Relaxed crystal structures

MgZnTeSe (Pca21), relaxed in r2SCAN:
{"group": "Pca2_1", "cell": {"a": 7.401, "b": 8.505, "c": 7.011}, "sites": [["Mg", "4a", 0.0954, 0.116, 0], ["Zn", "4a", 0.5732, 0.3685, -0.0277], ["Se", "4a", 0.079, 0.1242, 0.3687], ["Te", "4a", 0.5889, 0.3748, 0.3494]]}
